Relaxed structures from a DFT study of interstitial H near the interface of SiO2 on 4H-SiC(1-100)

They can include metastable forms and reference structures, such as a clean host or a free molecule. Learned potentials proposed many of the starting structures, and made any amorphous part.

A periodic cell (C80H5O69Si112, net moment 1 μB), relaxed in HSE06:
266
Lattice="12.3112 0 0 0 10.0772 0 -0.1149 0.7693 25.09" pbc="T T T"
Si 7.629 5.157 0.182
Si 4.532 5.268 0.167
C 7.77 7.062 0.196
C 1.496 7.173 0.238
C 4.613 7.181 0.152
H 3.043 10.015 0.173
Si 10.752 5.134 0.346
Si 1.484 5.283 0.31
C 10.747 7.026 0.364
C 6.08 4.565 1.044
Si 6.103 2.679 1.134
Si 3.032 2.773 1.113
C 9.158 4.529 1.122
Si 3.063 7.749 1.127
Si 6.172 7.759 1.051
Si 12.299 2.637 1.155
Si 9.191 2.685 1.224
C 12.302 4.524 1.166
C 3.04 4.666 1.175
Si 9.22 7.745 1.198
Si 12.285 7.749 1.181
C 3.05 9.617 1.196
C 6.174 9.642 1.161
C 9.198 9.641 1.183
C 12.239 9.627 1.195
Si 1.505 0.182 2.037
Si 4.599 0.19 2.018
C 1.534 2.074 2.02
C 4.556 2.088 1.994
Si 7.671 0.177 2.088
Si 10.728 0.175 2.095
C 7.639 2.073 2.061
C 10.748 2.069 2.069
C 6.154 7.104 2.848
Si 3.048 5.238 2.936
Si 6.116 5.204 2.862
Si 9.186 5.2 2.904
Si 12.282 5.189 2.934
C 3.059 7.125 2.913
C 9.212 7.096 2.945
C 12.288 7.089 2.938
Si 1.516 2.694 3.8
Si 4.575 2.695 3.783
Si 7.657 2.694 3.818
Si 10.745 2.693 3.828
C 1.508 4.583 3.816
C 4.59 4.586 3.786
C 7.652 4.581 3.782
C 10.73 4.58 3.808
Si 1.517 7.735 3.816
Si 4.609 7.738 3.775
Si 7.667 7.723 3.806
Si 10.751 7.721 3.83
C 1.503 9.622 3.814
C 4.6 9.626 3.797
C 7.673 9.611 3.842
C 10.739 9.61 3.849
Si 3.051 0.168 4.687
Si 6.128 0.171 4.699
Si 9.207 0.171 4.727
Si 12.284 0.174 4.713
C 3.046 2.063 4.679
C 6.117 2.064 4.673
C 9.203 2.069 4.709
C 12.286 2.071 4.698
Si 1.497 5.213 5.582
Si 4.59 5.212 5.557
Si 7.667 5.212 5.56
Si 10.736 5.215 5.587
C 1.512 7.107 5.596
C 4.601 7.109 5.563
C 7.669 7.104 5.583
C 10.746 7.106 5.601
Si 3.042 2.686 6.445
Si 6.126 2.685 6.437
C 3.037 4.579 6.436
C 6.133 4.575 6.422
Si 9.209 2.697 6.482
Si 12.279 2.698 6.47
C 9.203 4.586 6.473
C 12.269 4.587 6.482
Si -0.031 7.733 6.488
Si 3.061 7.726 6.471
Si 6.133 7.729 6.468
Si 9.207 7.734 6.481
C -0.028 9.622 6.486
C 3.045 9.611 6.466
C 6.136 9.612 6.471
C 9.214 9.623 6.496
C 4.589 2.032 7.287
C 1.5 2.072 7.343
C 7.661 2.072 7.344
Si 4.59 10.225 7.339
C 10.752 2.081 7.38
Si 1.509 10.255 7.362
Si 7.671 10.255 7.362
Si 10.754 10.259 7.383
Si 3.02 5.209 8.202
Si 6.141 5.211 8.177
C 6.141 7.1 8.246
Si 9.206 5.224 8.255
Si 12.263 5.222 8.267
C 3.062 7.101 8.262
C 9.207 7.117 8.259
C 12.271 7.115 8.27
C 4.586 4.512 8.919
Si 4.59 2.656 9.025
Si 1.492 2.698 9.113
Si 7.66 2.707 9.112
C 1.494 4.588 9.134
C 7.648 4.595 9.099
Si 1.511 7.741 9.133
Si 7.673 7.745 9.145
C 1.504 9.629 9.14
C 4.598 9.594 9.123
C 7.679 9.632 9.136
Si 10.756 2.709 9.166
C 10.73 4.602 9.193
Si 4.619 7.692 9.166
Si 10.731 7.746 9.169
C 10.76 9.635 9.161
C 3.059 2.054 9.903
C 6.103 2.084 9.957
C 9.198 2.076 9.998
H 4.56 4.833 9.955
Si 3.06 10.232 9.997
Si 6.13 10.272 9.985
Si 9.221 10.271 10.03
C -0.011 2.097 10.089
Si -0.019 10.27 10.071
Si 1.51 5.248 10.91
Si 7.653 5.246 10.851
C 1.514 7.139 10.902
C 7.675 7.148 10.935
Si 10.735 5.257 10.997
C 4.667 7.149 11.012
C 10.711 7.151 10.973
Si 3.044 2.721 11.605
Si 6.073 2.685 11.725
Si 9.224 2.687 11.762
C 3.02 4.594 11.792
C 9.147 4.568 11.766
Si 4.712 5.455 11.796
Si 3.061 7.748 11.787
Si -0.033 7.761 11.792
Si 6.195 7.869 11.844
C 3.07 9.606 11.782
C 6.15 9.721 11.759
C 9.232 9.696 11.82
Si -0.006 2.761 11.902
C 6.3 4.533 11.941
C -0.032 4.656 11.911
Si 9.182 7.822 11.86
C -0.015 9.627 11.87
C 1.612 2.061 12.636
C 4.513 2.12 12.604
C 7.63 2.123 12.627
Si 4.591 10.307 12.646
C 10.744 2.092 12.689
Si 1.565 10.24 12.679
Si 7.674 10.344 12.658
Si 10.771 10.297 12.775
O 8.795 4.916 13.148
O 3.049 7.012 13.259
O 12.219 7.098 13.289
Si 2.944 5.376 13.51
O 6.396 7.544 13.467
O 8.977 7.568 13.491
Si 7.278 4.403 13.569
Si 0.06 5.506 13.612
H 10.668 2.486 13.711
O 2.091 2.519 13.93
O 7.416 2.794 13.901
H 4.631 9.835 14.043
Si 3.719 2.79 14.14
O 1.514 5.24 14.245
O 1.737 9.733 14.21
O 7.643 9.745 14.175
Si 7.681 8.12 14.332
O 3.921 4.405 14.411
O 10.828 9.84 14.35
O 11.352 5.092 14.795
O 6.699 5.096 14.871
O 4.166 2.071 15.49
Si 1.774 9.013 15.653
O 2.799 7.752 15.753
O 7.673 7.836 15.921
O 0.247 8.541 15.943
Si 11.196 9.425 15.877
Si 11.326 4.683 16.359
Si 6.113 5.159 16.377
O 5.082 6.412 16.424
O 11.012 3.098 16.451
O 9.971 8.686 16.595
O 2.299 10.105 16.74
O 11.518 0.627 16.786
Si 4.002 7.529 16.827
Si 4.195 2.837 16.917
O 5.487 3.78 16.937
O 2.959 3.855 17.122
O 0.44 4.928 17.128
O 10.112 5.444 17.085
O 4.639 9.026 17.089
Si 8.524 8.362 17.235
O 7.4 5.288 17.295
Si 11.694 2.04 17.465
O 0.93 2.43 17.706
Si 3.603 10.15 17.711
Si 1.524 3.931 17.835
O 4.195 1.568 17.93
Si 8.794 5.539 18.015
O 7.789 9.643 17.959
O 3.283 7.097 18.216
O 8.691 7.151 18.333
O 11.036 2.142 18.928
O 8.883 4.37 19.152
O 3.195 9.592 19.178
O 1.788 4.341 19.371
Si 8.014 10.209 19.497
Si 3.34 8.017 19.55
O 9.583 9.797 19.634
O 7.881 1.791 19.777
O 4.812 7.778 20.156
Si 8.55 3.252 20.311
O 2.08 7.616 20.45
O 11.697 8.173 20.352
Si 11.274 2.168 20.528
O 7.005 9.319 20.462
Si 10.67 9.382 20.75
Si 1.196 4.346 20.871
O 11.527 0.653 21.049
O 0.185 3.095 21.016
O 9.896 2.796 21.089
O 0.391 5.749 21.059
Si 0.614 7.354 21.064
Si 6.108 8.073 21.066
O 6.932 6.683 21.24
O 7.773 4.184 21.428
O 2.429 4.147 21.938
O 9.681 8.97 21.951
Si 7.794 5.648 22.157
O 9.234 6.423 22.348
O 5.494 8.349 22.529
O 0.634 7.901 22.571
Si 9.376 7.883 23.07
O 2.941 8.968 23.125
Si 2.741 4.504 23.485
Si 1.412 8.788 23.649
Si 4.478 8.927 23.617
O 4.091 5.412 23.749
O 7.311 5.466 23.707
O 0.769 10.297 23.693
O 4.97 10.489 23.746
O 7.651 0.889 23.868
O 10.495 0.856 23.901
O 1.458 5.415 23.903
O 8.006 8.229 23.915
H 10.689 5.492 24.024
O 10.649 8.105 24.051
Si 11.983 1.026 24.57
Si 6.178 1.108 24.559
Si 9.073 1.195 24.608
O 2.859 3.257 24.558
O 5.966 2.715 24.747
O -0.094 2.643 24.768
O 9.086 2.815 24.816

A periodic cell (C80H5O69Si112, charge -1), relaxed in HSE06:
266
Lattice="12.3112 0 0 0 10.0772 0 -0.1149 0.7693 25.09" pbc="T T T"
Si 7.628 5.161 0.204
Si 4.533 5.272 0.193
C 7.771 7.066 0.209
C 4.614 7.187 0.167
H 3.041 10.024 0.187
Si 1.487 5.288 0.335
C 1.497 7.179 0.253
Si 10.754 5.139 0.365
C 10.748 7.031 0.377
Si 3.034 2.781 1.138
C 9.159 4.534 1.135
C 6.08 4.572 1.064
Si 3.064 7.756 1.148
Si 6.173 7.763 1.071
Si 12.301 2.642 1.174
Si 6.101 2.687 1.155
Si 9.191 2.69 1.242
C 12.304 4.528 1.182
C 3.041 4.674 1.199
Si 9.221 7.749 1.213
Si 12.286 7.753 1.199
C 3.05 9.625 1.21
C 6.174 9.648 1.176
C 9.199 9.645 1.197
C 12.24 9.631 1.21
Si 4.598 0.203 2.037
C 1.535 2.08 2.038
C 4.556 2.1 2.014
Si 1.507 0.187 2.057
Si 7.67 0.183 2.107
Si 10.729 0.179 2.113
C 7.64 2.078 2.076
C 10.749 2.073 2.082
Si 6.105 5.208 2.901
Si 9.185 5.203 2.923
C 3.058 7.131 2.925
C 6.157 7.109 2.859
Si 3.062 5.242 2.974
Si 12.288 5.192 2.956
C 9.214 7.099 2.956
C 12.29 7.093 2.95
Si 1.52 2.701 3.824
Si 4.576 2.72 3.814
Si 7.654 2.7 3.838
Si 10.746 2.697 3.845
C 1.511 4.589 3.838
C 4.591 4.605 3.84
C 7.655 4.587 3.797
C 10.732 4.584 3.82
Si 1.519 7.736 3.835
Si 4.609 7.749 3.787
Si 7.668 7.724 3.823
Si 10.753 7.723 3.847
C 1.504 9.625 3.829
C 4.6 9.636 3.805
C 7.674 9.613 3.855
C 10.741 9.613 3.863
Si 3.054 0.176 4.702
Si 6.127 0.179 4.712
Si 9.207 0.174 4.743
Si 12.286 0.177 4.73
C 3.048 2.065 4.696
C 6.116 2.064 4.686
C 9.204 2.071 4.72
C 12.286 2.074 4.713
Si 1.499 5.206 5.617
Si 7.67 5.206 5.585
Si 10.739 5.216 5.604
C 1.513 7.107 5.611
C 4.602 7.14 5.559
C 7.672 7.104 5.592
C 10.749 7.107 5.613
Si 4.592 5.243 5.698
C 6.172 4.537 6.436
Si 3.034 2.687 6.468
Si 6.136 2.686 6.455
Si 9.21 2.7 6.496
Si 12.278 2.701 6.488
C 3.005 4.543 6.469
C 9.213 4.587 6.481
C 12.262 4.589 6.497
Si -0.027 7.731 6.505
Si 3.064 7.738 6.487
Si 6.135 7.742 6.479
Si 9.208 7.732 6.493
C -0.03 9.62 6.5
C 3.045 9.628 6.48
C 6.136 9.63 6.481
C 9.216 9.621 6.506
C 4.59 2.07 7.326
C 1.492 2.064 7.359
C 7.67 2.064 7.354
C 10.751 2.08 7.395
H 4.595 5.832 7.372
Si 1.505 10.255 7.378
Si 4.591 10.255 7.355
Si 7.675 10.257 7.375
Si 10.752 10.259 7.396
Si 3.144 5.24 8.229
Si 6.025 5.245 8.178
Si -0.037 5.218 8.282
Si 9.192 5.22 8.262
C 3.046 7.136 8.281
C 6.163 7.137 8.256
C 9.214 7.116 8.267
C 12.271 7.113 8.288
Si 1.492 2.708 9.118
Si 4.593 2.69 9.086
Si 7.657 2.721 9.111
C 1.509 4.593 9.133
C 7.628 4.603 9.075
Si 4.624 7.73 9.139
C 4.597 9.614 9.124
C 7.689 9.631 9.146
Si 10.751 2.714 9.181
C 4.609 4.544 9.226
C 10.726 4.603 9.204
Si 1.507 7.741 9.155
Si 7.682 7.748 9.152
Si 10.731 7.742 9.178
C 1.494 9.626 9.158
C 10.757 9.633 9.175
C 3.046 2.032 9.907
C 6.116 2.056 9.954
C 9.194 2.081 10.011
Si 3.057 10.22 10.002
Si 6.134 10.258 9.986
Si 9.218 10.277 10.039
C -0.014 2.097 10.102
Si -0.024 10.272 10.079
Si 7.64 5.226 10.818
Si 1.485 5.228 10.894
C 1.514 7.12 10.933
C 4.665 7.102 10.932
C 7.682 7.129 10.936
Si 4.646 5.202 10.984
Si 10.713 5.251 11.006
C 10.709 7.146 10.988
Si 3.031 2.696 11.595
Si 6.069 2.674 11.697
C 3.024 4.581 11.746
Si 9.207 2.686 11.777
C 9.114 4.564 11.771
Si 3.109 7.686 11.766
Si -0.033 7.755 11.802
Si 6.175 7.797 11.822
C 3.074 9.56 11.787
C 6.139 9.672 11.755
C 9.222 9.693 11.831
Si -0.014 2.75 11.911
C 6.211 4.544 11.856
C -0.049 4.645 11.919
Si 9.173 7.815 11.864
C -0.02 9.621 11.88
C 1.612 2.046 12.644
C 4.513 2.09 12.577
C 7.604 2.119 12.626
Si 4.591 10.277 12.635
C 10.733 2.086 12.702
Si 1.57 10.219 12.675
Si 7.648 10.331 12.657
Si 10.761 10.292 12.78
O 8.702 4.939 13.131
O 3.269 6.918 13.226
O 12.226 7.097 13.306
Si 2.972 5.328 13.437
Si 7.162 4.44 13.499
O 6.386 7.504 13.457
O 8.974 7.57 13.501
Si 0.074 5.501 13.6
H 10.664 2.477 13.725
O 2.117 2.518 13.928
O 7.325 2.831 13.868
H 4.63 9.83 14.043
Si 3.756 2.778 14.103
O 1.551 5.246 14.191
O 1.729 9.718 14.213
O 7.611 9.729 14.176
O 3.985 4.401 14.321
Si 7.658 8.104 14.318
O 10.823 9.84 14.362
O 6.638 5.111 14.841
O 11.388 5.089 14.808
O 4.186 2.087 15.476
O 2.793 7.745 15.746
Si 1.766 9.005 15.653
O 7.659 7.833 15.917
Si 11.189 9.422 15.884
O 0.241 8.538 15.961
Si 11.345 4.684 16.367
Si 6.111 5.159 16.357
O 11.026 3.099 16.46
O 5.082 6.411 16.453
O 9.963 8.684 16.605
O 2.294 10.099 16.741
O 11.512 0.623 16.801
Si 3.994 7.528 16.823
Si 4.202 2.84 16.903
O 5.488 3.788 16.947
O 2.961 3.853 17.112
O 0.456 4.925 17.144
O 10.138 5.447 17.104
O 4.634 9.024 17.082
O 7.431 5.265 17.236
Si 8.509 8.357 17.227
Si 11.701 2.037 17.472
O 0.938 2.423 17.718
Si 3.603 10.151 17.703
Si 1.536 3.924 17.845
O 4.195 1.569 17.915
Si 8.795 5.532 18
O 7.785 9.638 17.967
O 3.268 7.111 18.216
O 8.671 7.141 18.324
O 11.041 2.147 18.935
O 8.865 4.368 19.146
O 3.205 9.604 19.178
O 1.807 4.328 19.383
Si 8.013 10.205 19.504
Si 3.342 8.028 19.551
O 9.583 9.797 19.644
O 7.881 1.79 19.785
O 4.814 7.78 20.153
Si 8.545 3.258 20.315
O 11.701 8.182 20.365
Si 11.275 2.177 20.536
O 2.084 7.636 20.456
O 7.005 9.319 20.471
Si 10.669 9.387 20.764
Si 1.207 4.35 20.882
O 0.187 3.105 21.022
O 11.523 0.662 21.057
O 9.896 2.809 21.088
O 0.405 5.757 21.055
Si 0.622 7.364 21.076
Si 6.103 8.075 21.077
O 6.925 6.684 21.253
O 7.773 4.191 21.433
O 2.43 4.153 21.958
O 9.681 8.973 21.962
Si 7.793 5.653 22.174
O 9.233 6.43 22.351
O 5.48 8.355 22.532
O 0.641 7.905 22.582
Si 9.375 7.887 23.085
O 2.94 8.979 23.14
Si 2.742 4.512 23.51
Si 4.477 8.932 23.637
O 7.316 5.47 23.722
Si 1.412 8.793 23.669
O 0.763 10.299 23.703
O 4.093 5.42 23.767
O 4.977 10.493 23.756
O 7.653 0.895 23.883
O 10.495 0.863 23.915
O 1.46 5.425 23.921
O 8.003 8.229 23.922
H 10.691 5.501 24.042
O 10.649 8.108 24.061
Si 11.982 1.031 24.59
Si 6.179 1.114 24.581
Si 9.074 1.201 24.628
O 2.858 3.264 24.576
O -0.093 2.647 24.783
O 5.966 2.721 24.764
O 9.087 2.821 24.83
